Relaxed surfaces of Zn2Li2As8InGa5 (Pmm2)

Miller indices refer to the conventional cell with roughly a = 4.1 Å, b = 4.1 Å, c = 23.1 Å. A slab's termination, or an adsorbate's site, needn't be the most stable one. Unless it was free, the lattice is the bulk crystal's, which may come from another functional.

A (010) slab (24 As, 15 Ga, 3 In, 6 Li and 6 Zn atoms), relaxed in PBEsol with the first 18 atoms held:
54
Lattice="4.0738 0 0 0 23.1346 0 0 0 24.5261" pbc="T T F"
As 2.037 1.423 11.244
Ga 0 5.631 11.244
As 2.037 7.024 11.244
Ga 0 11.2 11.244
As 2.037 12.593 11.244
In 0 16.983 11.244
As 2.037 18.638 11.244
Li 0 20.159 11.244
Zn 0 23.126 11.244
Ga 2.037 2.855 13.282
As 0 4.24 13.282
Ga 2.037 8.416 13.282
As 0 9.808 13.282
Ga 2.037 13.987 13.282
As 0 15.367 13.282
Zn 2.037 20.055 13.282
As 0 21.588 13.282
Li 2.037 23 13.282
As 2.037 18.759 6.863
Li 0 20.411 6.889
As 2.037 7.179 7.003
As 2.037 12.729 6.98
As 2.037 1.537 7.065
In 0 17.336 7.55
Zn 0 0.448 7.624
Ga 0 6.013 7.705
Ga 0 11.564 7.674
Ga 2.037 2.794 9.137
Ga 2.037 13.92 9.137
Zn 2.037 20.014 9.12
As 0 21.523 9.141
Ga 2.037 8.353 9.164
As 0 15.343 9.171
Li 2.037 22.992 9.163
As 0 4.182 9.278
As 0 9.749 9.263
As 2.037 1.341 15.326
Ga 0 5.603 15.335
As 2.037 6.993 15.276
Ga 0 11.177 15.344
As 2.037 12.576 15.285
Li 0 20.162 15.344
As 2.037 18.601 15.357
Zn 0 23.043 15.433
In 0 16.915 15.464
Ga 2.037 3.282 16.753
Ga 2.037 8.839 16.842
Ga 2.037 14.382 16.92
Zn 2.037 20.379 17.058
As 0 4.409 17.496
As 0 10.001 17.518
As 0 21.608 17.522
Li 2.037 23.094 17.619
As 0 15.485 17.706

A (118) slab (48 As, 30 Ga, 6 In, 12 Li and 12 Zn atoms), relaxed in PBEsol with the first 36 atoms held:
108
Lattice="5.7617 0 0 -0.0039 32.6551 0 0 0 24.918" pbc="T T F"
Li 2.881 0.075 11.305
As 4.319 22.535 11.315
Ga -0.002 24.533 11.272
As 4.319 26.564 11.262
Zn -0.003 28.595 11.252
Li 2.878 28.684 11.341
As 4.318 30.701 11.316
Zn 0 0.148 11.378
As 4.321 2.169 11.358
Ga -0.001 16.527 11.429
As 4.32 18.53 11.391
Ga -0.002 20.533 11.353
In 0 4.358 11.505
As 4.321 10.518 11.542
Ga -0.001 12.521 11.505
As 4.32 14.524 11.467
As 4.321 6.52 11.625
Ga 0 8.514 11.579
Ga 2.879 22.5 13.312
As 1.438 24.531 13.303
Zn 2.878 26.562 13.293
Li -0.003 30.697 13.346
As 1.441 0.136 13.399
As 1.439 16.496 13.431
Ga 2.879 18.5 13.394
As 1.439 20.502 13.356
Li -0.002 26.651 13.382
As 1.438 28.668 13.357
Zn 2.878 30.77 13.419
In 2.881 2.325 13.546
Ga 2.88 10.488 13.546
As 1.44 12.491 13.508
Ga 2.88 14.494 13.47
Ga 2.881 6.481 13.62
As 1.44 8.485 13.583
As 1.441 4.486 13.666
Li 2.807 0.143 6.983
Li 2.714 4.137 6.951
As 4.175 6.332 6.993
As 4.156 26.517 7.042
As 4.361 2.219 7.124
As 4.172 22.513 7.134
As 4.34 30.644 7.064
As 4.17 18.516 7.206
As 3.967 10.691 7.258
As 4.152 14.547 7.276
Zn 5.442 0.085 7.637
Ga 5.357 28.519 7.693
Zn 5.398 4.406 7.772
In 5.298 8.53 7.782
Ga 5.361 24.533 7.778
Ga 5.358 16.538 7.941
Ga 5.361 20.525 7.861
Ga 5.326 12.558 7.99
Zn 2.953 30.672 9.131
As 1.527 0.125 9.243
Zn 2.982 2.217 9.241
Ga 2.911 26.549 9.181
As 1.503 28.609 9.205
Li 0.053 2.169 9.261
As 1.509 4.244 9.315
Ga 2.925 18.521 9.341
Ga 2.92 22.53 9.266
As 1.482 24.541 9.3
Li 0.057 30.734 9.306
In 2.96 6.432 9.358
Ga 2.913 14.517 9.417
As 1.486 20.525 9.378
Ga 2.897 10.531 9.486
As 1.45 12.527 9.521
As 1.484 16.525 9.456
As 1.424 8.55 9.571
As 4.356 22.492 15.334
As 4.361 14.498 15.445
As 4.325 18.505 15.38
Ga 0.032 20.488 15.396
Zn 0.079 24.507 15.417
Li 2.902 24.574 15.426
As 4.37 26.595 15.436
Li 2.868 28.639 15.447
As 4.371 10.496 15.518
Ga 0.021 16.512 15.476
As 4.37 30.715 15.47
As 4.376 6.48 15.593
Ga 0.047 8.493 15.633
Ga 0.044 12.502 15.557
Zn 0.06 28.671 15.558
In 0.082 0.245 15.7
As 4.407 2.438 15.684
Ga 0.048 4.47 15.713
Ga 2.433 18.451 16.907
Zn 2.48 22.339 16.879
Ga 2.483 10.495 17.035
Ga 2.472 14.489 16.957
Ga 2.486 6.484 17.111
Zn 2.53 26.61 17.071
Ga 2.522 2.448 17.193
In 2.508 30.906 17.287
As 1.25 16.475 17.626
As 1.211 20.424 17.569
As 1.451 24.485 17.554
As 1.29 12.505 17.692
Li 5.539 22.615 17.722
Li 5.608 26.48 17.722
As 1.338 28.612 17.694
As 1.317 4.474 17.834
As 1.298 8.503 17.765
As 1.37 0.461 18.017

A (100) slab (24 As, 15 Ga, 3 In, 6 Li and 6 Zn atoms), relaxed in PBEsol with the first 18 atoms held:
54
Lattice="4.0745 0 0 0 23.1346 0 0 0 24.5244" pbc="T T F"
Zn 0 0.009 11.244
As 2.037 1.546 11.244
Li 0 2.976 11.244
In 0 6.152 11.244
As 2.037 7.768 11.244
Ga 0 11.934 11.244
As 2.037 13.326 11.244
Ga 0 17.503 11.244
As 2.037 18.895 11.244
Li 2.037 0.135 13.281
Zn 2.037 3.079 13.281
As 0 4.497 13.281
Ga 2.037 9.148 13.281
As 0 10.542 13.281
Ga 2.037 14.719 13.281
As 0 16.11 13.281
Ga 2.037 20.28 13.281
As 0 21.712 13.281
Li 0 3.036 6.877
As 2.037 1.549 6.988
As 2.037 7.978 6.97
As 2.037 13.497 7.004
As 2.037 19.055 7
Zn 0 0.324 7.465
In 0 6.596 7.714
Ga 0 12.337 7.69
Ga 0 17.898 7.681
Zn 2.037 2.998 9.067
As 0 4.43 9.122
Li 2.037 0.159 9.183
Ga 2.037 9.101 9.16
Ga 2.037 14.673 9.175
Ga 2.037 20.253 9.159
As 0 21.705 9.187
As 0 10.496 9.259
As 0 16.061 9.259
As 2.037 7.683 15.253
As 2.037 13.267 15.265
As 2.037 18.842 15.269
Zn 0 0.002 15.369
As 2.037 1.509 15.387
Li 0 2.997 15.416
Ga 0 11.87 15.363
Ga 0 17.432 15.371
In 0 6.058 15.484
Ga 2.037 9.519 16.82
Ga 2.037 15.093 16.844
Ga 2.037 20.652 16.845
Zn 2.037 3.536 16.983
As 0 10.686 17.521
As 0 16.26 17.537
Li 2.037 0.384 17.633
As 0 4.576 17.632
As 0 21.785 17.578

A (011) slab (24 As, 15 Ga, 3 In, 6 Li and 6 Zn atoms), relaxed in PBEsol with the first 20 atoms held:
54
Lattice="4.0738 0 0 0 23.4907 0 0 0 26.0745" pbc="T T F"
Zn 0 1.405 10.879
As 0 11.426 11.183
Ga 2.037 10.055 11.424
Li 0 21.974 11.394
As 2.037 20.476 11.658
In 0 18.846 11.945
As 0 5.942 12.149
Ga 2.037 4.578 12.389
As 2.037 14.522 12.706
Li 2.037 1.634 12.907
Ga 0 13.151 12.948
As 0 0.244 13.152
Zn 2.037 22.225 13.418
As 2.037 9.038 13.672
Ga 0 7.666 13.913
As 0 17.608 14.231
Ga 2.037 16.248 14.471
As 2.037 3.521 14.644
Zn 0 2.111 14.892
As 0 12.133 15.195
As 0 10.965 7.053
Li 0 21.473 7.185
As 2.037 19.857 7.361
Ga 2.037 9.96 7.879
As 0 5.403 7.967
In 0 18.579 8.311
As 2.037 13.937 8.497
Li 2.037 0.91 8.768
Ga 2.037 4.426 8.873
Ga 0 12.613 8.951
As 0 23.031 9.107
Zn 2.037 21.526 9.339
As 2.037 8.329 9.696
Ga 0 6.966 9.897
As 0 16.867 10.229
Ga 2.037 15.436 10.349
As 2.037 2.773 10.642
Li 0 22.714 15.402
Ga 2.037 10.703 15.514
As 2.037 21.168 15.734
As 0 6.578 16.102
In 0 19.527 16.069
Ga 2.037 5.244 16.501
Ga 0 14.056 16.563
As 2.037 15.332 16.85
Li 2.037 2.454 16.982
Zn 2.037 23.169 17.142
As 0 0.952 17.315
Ga 0 8.641 17.348
As 2.037 9.923 17.842
Ga 2.037 17.444 18.097
Zn 0 3.207 18.479
As 0 18.647 18.613
As 2.037 4.403 18.772

A (010) slab (48 As, 30 Ga, 6 In, 12 Li and 12 Zn atoms), relaxed in PBEsol with the first 54 atoms held:
108
Lattice="4.0738 0 0 0 46.2692 0 0 0 26.5634" pbc="T T F"
Ga 2.037 2.855 11.244
As 0 4.24 11.244
Ga 2.037 8.416 11.244
As 0 9.808 11.244
Ga 2.037 13.987 11.244
As 0 15.367 11.244
Zn 2.037 20.055 11.244
As 0 21.588 11.244
Li 2.037 23 11.244
Ga 2.037 25.99 11.244
As 0 27.374 11.244
Ga 2.037 31.551 11.244
As 0 32.943 11.244
Ga 2.037 37.121 11.244
As 0 38.502 11.244
Zn 2.037 43.19 11.244
As 0 44.723 11.244
Li 2.037 46.134 11.244
As 2.037 1.423 13.282
Ga 0 5.631 13.282
As 2.037 7.024 13.282
Ga 0 11.2 13.282
As 2.037 12.593 13.282
In 0 16.983 13.282
As 2.037 18.638 13.282
Li 0 20.159 13.282
Zn 0 23.126 13.282
As 2.037 24.557 13.282
Ga 0 28.766 13.282
As 2.037 30.159 13.282
Ga 0 34.335 13.282
As 2.037 35.728 13.282
In 0 40.118 13.282
As 2.037 41.773 13.282
Li 0 43.294 13.282
Zn 0 46.26 13.282
Ga 2.037 2.855 15.319
As 0 4.24 15.319
Ga 2.037 8.416 15.319
As 0 9.808 15.319
Ga 2.037 13.987 15.319
As 0 15.367 15.319
Zn 2.037 20.055 15.319
As 0 21.588 15.319
Li 2.037 23 15.319
Ga 2.037 25.99 15.319
As 0 27.374 15.319
Ga 2.037 31.551 15.319
As 0 32.943 15.319
Ga 2.037 37.121 15.319
As 0 38.502 15.319
Zn 2.037 43.19 15.319
As 0 44.723 15.319
Li 2.037 46.134 15.319
As 0 38.654 6.841
As 0 27.592 7.001
As 0 33.15 7.011
Li 2.037 0.223 7.076
As 0 44.904 7.068
Zn 2.037 43.678 7.476
Ga 2.037 37.556 7.617
Ga 2.037 26.463 7.682
Ga 2.037 31.992 7.685
As 2.037 18.818 8.953
Li 0 20.371 9
As 2.037 7.269 9.05
As 2.037 12.838 9.051
As 2.037 24.532 9.138
In 0 40.111 9.074
As 2.037 41.803 9.143
Zn 0 0.068 9.203
As 2.037 1.506 9.242
Ga 0 28.751 9.197
As 2.037 30.137 9.242
Ga 0 34.328 9.189
As 2.037 35.727 9.233
Li 0 43.379 9.151
Zn 0 23.405 9.581
Ga 0 6.101 9.711
Ga 0 11.668 9.705
In 0 17.381 9.652
Ga 0 29.236 16.852
Ga 0 34.802 16.858
In 0 40.516 16.911
Zn 0 0.27 16.982
As 2.037 7.002 17.321
As 2.037 12.593 17.33
As 2.037 24.64 17.321
As 2.037 1.398 17.426
Ga 0 5.617 17.366
Ga 0 11.193 17.375
As 2.037 18.668 17.421
Li 0 20.244 17.412
Zn 0 23.203 17.36
In 0 16.976 17.49
As 2.037 30.404 17.513
As 2.037 35.972 17.512
As 2.037 41.952 17.61
Li 0 43.505 17.564
Ga 2.037 3.328 18.881
Ga 2.037 8.858 18.878
Ga 2.037 14.421 18.947
Zn 2.037 20.543 19.087
As 0 21.769 19.495
Li 2.037 23.358 19.487
As 0 4.457 19.562
As 0 10.015 19.552
As 0 15.52 19.723

A (100) slab (48 As, 30 Ga, 6 In, 12 Li and 12 Zn atoms), relaxed in PBEsol:
108
Lattice="4.0745 0 0 0 46.2692 0 0 0 26.5613" pbc="T T F"
Li 0 3.007 6.916
As 2.037 18.977 6.949
As 2.037 1.472 6.987
As 2.037 7.876 6.954
As 2.037 13.42 6.989
Zn 0 0.279 7.406
In 0 6.524 7.741
Ga 0 12.273 7.695
Ga 0 17.858 7.661
Li 2.037 23.29 8.81
As 0 27.682 8.84
Ga 2.037 20.32 9.038
As 0 21.75 9.003
Zn 2.037 2.934 9.116
As 0 4.339 9.141
Ga 2.037 9.043 9.126
Ga 2.037 14.634 9.142
As 0 33.769 9.061
As 0 39.325 9.081
As 0 44.714 9.057
Li 2.037 0.176 9.204
As 0 10.43 9.272
As 0 16.019 9.257
Zn 2.037 26.623 9.498
Ga 2.037 32.603 9.767
Ga 2.037 38.154 9.785
Ga 2.037 43.585 9.781
Li 0 26.038 11.012
In 0 29.142 10.985
As 2.037 18.88 11.1
Zn 0 23.046 11.073
As 2.037 24.598 11.078
As 2.037 7.639 11.17
As 2.037 13.236 11.19
Ga 0 17.49 11.24
Ga 0 34.931 11.231
Ga 0 40.49 11.245
As 2.037 1.469 11.271
Li 0 2.945 11.315
In 0 6.012 11.309
Ga 0 11.843 11.297
As 2.037 30.747 11.318
Zn 0 46.231 11.293
As 2.037 36.333 11.373
As 2.037 41.897 11.459
Ga 2.037 20.255 13.096
Zn 2.037 26.14 13.142
Ga 2.037 9.001 13.213
Ga 2.037 14.646 13.182
As 0 16.048 13.234
As 0 21.678 13.237
Li 2.037 23.266 13.154
As 0 27.545 13.181
As 0 10.41 13.278
Ga 2.037 32.136 13.348
As 0 33.545 13.283
As 0 39.183 13.327
As 0 44.813 13.324
Li 2.037 0.131 13.407
Zn 2.037 3.005 13.42
As 0 4.411 13.38
Ga 2.037 37.78 13.379
Ga 2.037 43.39 13.465
As 2.037 18.763 15.102
As 2.037 7.613 15.243
As 2.037 13.198 15.188
Li 0 26.079 15.246
Ga 0 11.796 15.33
Ga 0 17.355 15.317
Zn 0 23.096 15.268
As 2.037 24.604 15.29
In 0 29.146 15.252
Ga 0 34.978 15.264
Ga 0 40.625 15.322
As 2.037 30.774 15.391
As 2.037 36.371 15.371
As 2.037 1.464 15.484
Li 0 2.903 15.549
As 2.037 42.015 15.461
Zn 0 46.18 15.488
In 0 6.007 15.576
Ga 2.037 9.468 16.794
Ga 2.037 15.019 16.776
Ga 2.037 20.45 16.78
Zn 2.037 3.488 17.063
As 0 33.565 17.289
As 0 39.154 17.304
Li 2.037 23.31 17.357
Zn 2.037 26.068 17.445
As 0 27.474 17.421
Ga 2.037 32.177 17.435
Ga 2.037 37.768 17.42
As 0 10.635 17.5
As 0 16.19 17.48
As 0 21.58 17.504
Ga 2.037 43.455 17.523
As 0 44.884 17.559
As 0 4.547 17.722
Li 2.037 0.155 17.751
In 0 29.659 18.821
Ga 0 35.408 18.867
Ga 0 40.992 18.9
Zn 0 23.414 19.155
As 2.037 24.607 19.574
Li 0 26.142 19.645
As 2.037 31.011 19.608
As 2.037 36.554 19.572
As 2.037 42.112 19.612
